Relaxed structures: Ge/Si0.875Ge0.125 on Si0.03Ge0.97(001)

Each layer is strained to the substrate's lattice, and an alloy is one quasirandom cell.

Bulk Si0.875Ge0.125, strained in its (001) plane (4 Ge and 28 Si atoms), relaxed in r2SCAN+rVV10:
32
Lattice="7.9818 0 0 0 7.9818 0 0 0 10.6205" pbc="T T T"
Si 0.004 0 0.662
Si 0.008 3.992 0.669
Si 3.983 4.013 0.695
Si 3.987 7.961 0.689
Si 1.988 3.994 1.997
Si 5.994 3.998 1.992
Si 1.988 7.978 1.996
Si 5.993 7.974 1.991
Si 1.971 1.999 3.293
Si 6.011 1.995 3.298
Si 1.991 5.983 3.32
Si 5.99 5.987 3.325
Si 0.008 1.998 4.634
Ge 3.983 1.999 4.636
Si 0.004 5.983 4.642
Si 3.987 5.983 4.644
Si 0.029 -0.001 5.942
Si 0.004 3.991 5.963
Si 3.987 4.011 5.99
Si 3.963 7.961 5.97
Ge 5.994 0.019 7.28
Si 1.988 3.997 7.302
Si 5.994 3.973 7.282
Si 1.988 7.975 7.301
Si 1.97 1.996 8.608
Si 6.011 2.021 8.627
Si 1.991 5.986 8.636
Ge 5.99 5.96 8.658
Si 0.004 2 9.959
Ge 3.987 2 9.961
Si 0.029 5.983 9.983
Si 3.962 5.983 9.985

A superlattice of the two layers (53 Ge and 43 Si atoms), relaxed in r2SCAN:
96
Lattice="7.9818 0 0 0 7.9818 0 0 0 32.8977" pbc="T T T"
Ge 7.981 0.001 0.685
Ge 3.992 4.017 0.703
Ge 7.981 3.991 0.683
Ge 3.992 7.956 0.704
Ge 1.991 3.995 2.113
Ge 5.991 3.995 2.114
Ge 1.991 7.978 2.113
Ge 5.991 7.978 2.114
Ge 1.995 1.996 3.525
Ge 5.987 1.996 3.526
Ge 1.992 5.986 3.532
Ge 5.99 5.986 3.532
Ge 0 1.996 4.944
Ge 3.991 1.996 4.943
Ge 3.991 5.986 4.944
Ge 0 5.986 4.95
Ge 0 0.001 6.363
Ge 3.991 0 6.361
Ge 0 3.989 6.364
Ge 3.991 3.99 6.361
Ge 1.996 0 7.779
Ge 5.986 0 7.779
Ge 1.996 3.991 7.779
Ge 5.986 3.99 7.779
Ge 1.996 1.995 9.195
Ge 5.986 1.995 9.195
Ge 1.996 5.986 9.195
Ge 5.986 5.986 9.195
Ge 0 1.995 10.613
Ge 3.991 1.995 10.612
Ge 0 5.986 10.612
Ge 3.991 5.986 10.612
Ge 0 -0.001 12.03
Ge 3.991 0 12.029
Ge 0 3.991 12.03
Ge 3.991 3.99 12.029
Ge 1.996 0.001 13.447
Ge 5.986 0.001 13.447
Ge 1.996 3.99 13.448
Ge 5.986 3.99 13.447
Ge 1.997 1.995 14.866
Ge 5.985 1.995 14.865
Ge 1.997 5.986 14.862
Ge 5.984 5.986 14.861
Ge 3.992 1.994 16.288
Ge 7.981 1.994 16.287
Ge 3.992 5.987 16.286
Ge 7.981 5.987 16.276
Si 3.994 3.993 17.648
Si 7.979 3.997 17.64
Si 7.98 7.975 17.643
Si 3.992 7.979 17.651
Si 1.992 3.997 18.945
Si 5.99 3.995 18.96
Si 1.992 7.976 18.954
Si 5.989 7.977 18.961
Si 1.971 2.001 20.247
Si 6.011 1.995 20.267
Si 1.994 5.98 20.279
Si 5.987 5.986 20.289
Si 0.01 1.999 21.595
Ge 3.98 1.999 21.599
Si 0.005 5.982 21.6
Si 3.986 5.982 21.608
Si 0.005 3.992 22.925
Si 0.031 7.98 22.903
Si 3.961 7.961 22.932
Si 3.986 4.011 22.954
Ge 5.994 0.02 24.242
Si 5.994 3.973 24.244
Si 1.988 3.997 24.266
Si 1.988 7.975 24.264
Si 1.971 1.996 25.571
Si 6.011 2.022 25.592
Si 1.991 5.985 25.599
Ge 5.99 5.959 25.621
Si 0.005 2.001 26.922
Ge 3.986 2.001 26.926
Si 0.03 5.983 26.947
Si 3.961 5.983 26.95
Si 0.004 0 28.245
Si 0.01 3.992 28.254
Si 3.981 4.013 28.282
Si 3.986 7.961 28.273
Si 1.987 3.994 29.591
Si 5.994 4 29.572
Si 1.987 7.979 29.58
Si 5.994 7.974 29.57
Si 1.968 1.994 30.887
Si 6.013 1.995 30.872
Si 1.988 5.988 30.909
Si 5.993 5.987 30.903
Ge 3.993 1.995 32.211
Si 7.979 1.995 32.214
Si 3.992 5.987 32.212
Si 7.981 5.987 32.222
